Relaxed structures from a DFT study of the aqueous cleavage of the Si-N bond of SiCl(OH)2-NHSiH3 (a cluster model of nitride with leftover Cl) by HF; 3 further explicit waters

They can include metastable forms and fragments. Learned potentials proposed many of the starting structures.

The reactants' complex (1 Cl, 1 F, 13 H, 1 N, 5 O and 2 Si atoms, singlet), relaxed in B3LYP-D4 in a continuum of water:
23
pbc="F F F"
O 0.489 1.356 -0.649
Si 0.721 0.552 0.742
O -0.238 -0.752 0.958
Cl 2.684 -0.191 0.734
N 0.463 1.678 1.978
Si 0.412 3.417 1.889
F 0.728 -0.02 -2.894
O 0.492 -3.098 -0.187
O -2.543 -0.837 -0.699
O -0.67 -1.853 -2.351
H 0.622 0.896 -1.515
H 0.052 -1.635 0.608
H 0.363 1.29 2.917
H 0.421 3.927 3.28
H -0.81 3.904 1.2
H 1.588 3.944 1.153
H 0.097 -0.866 -2.664
H 1.441 -3.302 -0.193
H 0.057 -3.903 0.138
H -1.875 -0.695 0.005
H -2.86 0.051 -0.929
H -0.197 -2.395 -1.674
H -1.439 -1.467 -1.847

The products' complex (1 Cl, 1 F, 13 H, 1 N, 5 O and 2 Si atoms, singlet), relaxed in B3LYP-D4 in a continuum of water:
23
pbc="F F F"
O 0.565 -0.754 -0.949
Si -0.835 0.141 -0.902
O -2.28 -0.562 -1.305
Cl -0.531 0.493 -3.321
N 1.927 -0.084 1.446
Si 1.074 -0.883 2.859
F -0.989 -0.085 0.747
O 1.161 2.597 1.151
O -0.731 1.791 -0.742
O -2.601 -2.223 -3.538
H 0.997 -0.793 -1.815
H 2.945 -0.22 1.461
H 1.746 0.955 1.417
H 2.133 -1.128 3.857
H 0.495 -2.139 2.353
H 0.072 0.075 3.352
H 1.578 -0.442 0.528
H -2.781 -0.897 -0.543
H 0.717 2.953 1.936
H 0.437 2.418 0.507
H -0.619 2.266 -1.58
H -2.507 -1.644 -2.75
H -1.974 -1.837 -4.17

An intermediate (1 Cl, 1 F, 13 H, 1 N, 5 O and 2 Si atoms, singlet), relaxed in B3LYP-D4 in a continuum of water:
23
pbc="F F F"
O 0.393 0.45 -0.202
Si 0.927 -0.243 -1.585
O -0.002 -0.471 -2.932
Cl 1.801 1.686 -2.404
N 0.225 -1.953 -0.944
Si -1.577 -2.177 -0.989
F 2.416 -0.907 -1.559
O -0.581 -0.392 2.216
O -0.492 2.227 3.093
O 0.35 2.975 0.588
H -0.195 -0.165 1.338
H 0.577 -2.103 0.011
H 0.664 -2.701 -1.497
H -2.215 -0.865 -0.787
H -1.901 -2.762 -2.303
H -1.922 -3.108 0.106
H 0.036 0.234 -3.596
H 0.465 1.432 -0.032
H 0.098 2.806 1.531
H 0.07 -0.977 2.633
H 0.173 2.328 3.791
H -0.517 1.258 2.899
H 1.206 3.428 0.624

An intermediate (1 Cl, 1 F, 13 H, 1 N, 5 O and 2 Si atoms, singlet), relaxed in B3LYP-D4 in a continuum of water:
23
pbc="F F F"
O -1.417 -0.536 0.527
Si -0.345 -0.535 -0.778
O 0.152 0.993 -1.259
Cl -2.227 -0.251 -2.202
N 0.079 -1.965 -1.619
Si 1.411 -3.024 -1.285
F 0.978 -0.713 0.304
O -1.057 3.1 0.087
O -1.049 1.522 2.097
O 1.426 0.967 2.452
H -2.348 -0.544 0.254
H 1.053 1.203 -0.967
H -0.514 -2.226 -2.404
H 1.345 -4.119 -2.287
H 1.344 -3.629 0.07
H 2.73 -2.355 -1.413
H 2.045 1.683 2.232
H -1.943 3.326 -0.237
H -0.707 2.425 -0.544
H -1.275 0.674 1.585
H -1.097 2.254 1.37
H -0.052 1.404 2.324
H 1.467 0.346 1.694
